Relaxed surfaces of NiRhAl2 (P4/mmm)

Miller indices refer to the conventional cell with roughly a = 2.9 Å, c = 5.7 Å. A slab's termination, or an adsorbate's site, needn't be the most stable one. Unless it was free, the lattice is the bulk crystal's, which may come from another functional.

A (102) slab (8 Al, 4 Ni and 4 Rh atoms), relaxed in RPBE:
16
Lattice="2.9833 0 0 0 8.3923 0 0 0 20.7164" pbc="T T F"
Al 1.492 4.215 7.113
Al 1.492 8.373 7.15
Rh 0 2.115 7.295
Ni 0 6.269 7.31
Al 1.492 2.101 9.311
Ni 0 4.164 9.343
Al 1.492 6.221 9.252
Rh 0 8.357 9.359
Ni 0 2.016 11.373
Al 1.492 4.079 11.405
Rh 0 6.216 11.357
Al 1.492 8.351 11.465
Rh 0 4.065 13.422
Ni 0 8.304 13.406
Al 1.492 1.965 13.603
Al 1.492 6.199 13.566

A (102) slab with H added as an adsorbate (16 Al, 1 H, 8 Ni and 8 Rh atoms), relaxed in RPBE with the first 16 atoms held:
33
Lattice="5.9665 0 0 0 8.3923 0 0 0 20.7164" pbc="T T F"
Al 1.492 4.215 5.863
Al 4.475 4.215 5.863
Al 1.492 8.373 5.9
Al 4.475 8.373 5.9
Rh 0 2.115 6.045
Rh 2.983 2.115 6.045
Ni 0 6.269 6.06
Ni 2.983 6.269 6.06
Al 1.492 6.221 8.002
Al 4.475 6.221 8.002
Al 1.492 2.101 8.061
Al 4.475 2.101 8.061
Ni 0 4.164 8.093
Ni 2.983 4.164 8.093
Rh 0 8.357 8.109
Rh 2.983 8.357 8.109
Ni 0.004 1.988 10.148
Ni 2.979 1.988 10.148
Al 4.475 4.066 10.145
Rh 0.004 6.21 10.118
Rh 2.979 6.21 10.118
Al 1.492 4.067 10.158
Al 1.492 8.339 10.165
Al 4.475 8.336 10.253
Rh 3.002 4.058 12.174
Rh 5.948 4.058 12.174
Ni 0.112 8.296 12.18
Ni 2.871 8.296 12.18
Al 4.475 1.932 12.347
Al 1.492 2.024 12.327
Al 1.492 6.128 12.317
Al 4.475 6.21 12.304
H 1.492 8.019 13.152

A (102) slab with H added as an adsorbate (16 Al, 1 H, 8 Ni and 8 Rh atoms), relaxed in RPBE with the first 16 atoms held:
33
Lattice="5.9665 0 0 0 8.3923 0 0 0 20.7164" pbc="T T F"
Al 1.492 4.215 5.863
Al 4.475 4.215 5.863
Al 1.492 8.373 5.9
Al 4.475 8.373 5.9
Rh 0 2.115 6.045
Rh 2.983 2.115 6.045
Ni 0 6.269 6.06
Ni 2.983 6.269 6.06
Al 1.492 6.221 8.002
Al 4.475 6.221 8.002
Al 1.492 2.101 8.061
Al 4.475 2.101 8.061
Ni 0 4.164 8.093
Ni 2.983 4.164 8.093
Rh 0 8.357 8.109
Rh 2.983 8.357 8.109
Ni 0 2.017 10.116
Ni 2.984 2.024 10.126
Rh 0 6.187 10.119
Rh 2.984 6.218 10.121
Al 1.502 4.077 10.153
Al 4.464 4.077 10.151
Al 1.491 8.348 10.204
Al 4.476 8.348 10.204
Ni 0.001 8.327 12.128
Rh 2.982 4.076 12.178
Rh 5.96 4.103 12.21
Ni 2.983 8.323 12.157
Al 1.479 1.975 12.312
Al 4.489 1.973 12.315
Al 1.485 6.234 12.321
Al 4.481 6.238 12.321
H 5.922 3.192 13.58

A (102) slab with H added as an adsorbate (16 Al, 1 H, 8 Ni and 8 Rh atoms), relaxed in RPBE with the first 16 atoms held:
33
Lattice="5.9665 0 0 0 8.3923 0 0 0 20.7164" pbc="T T F"
Al 1.492 4.215 5.863
Al 4.475 4.215 5.863
Al 1.492 8.373 5.9
Al 4.475 8.373 5.9
Rh 0 2.115 6.045
Rh 2.983 2.115 6.045
Ni 0 6.269 6.06
Ni 2.983 6.269 6.06
Al 1.492 6.221 8.002
Al 4.475 6.221 8.002
Al 1.492 2.101 8.061
Al 4.475 2.101 8.061
Ni 0 4.164 8.093
Ni 2.983 4.164 8.093
Rh 0 8.357 8.109
Rh 2.983 8.357 8.109
Ni 0.001 2.014 10.134
Ni 2.982 2.014 10.134
Al 4.475 4.072 10.15
Rh 2.984 6.198 10.11
Rh 5.965 6.198 10.11
Al 1.492 4.073 10.166
Al 1.492 8.344 10.205
Al 4.475 8.342 10.205
Ni 0.015 8.293 12.146
Ni 2.968 8.293 12.146
Rh 3.025 4.046 12.218
Rh 5.925 4.046 12.218
Al 4.475 1.906 12.33
Al 1.492 6.196 12.31
Al 4.475 6.262 12.293
Al 1.492 1.959 12.359
H 4.475 4.495 13.267
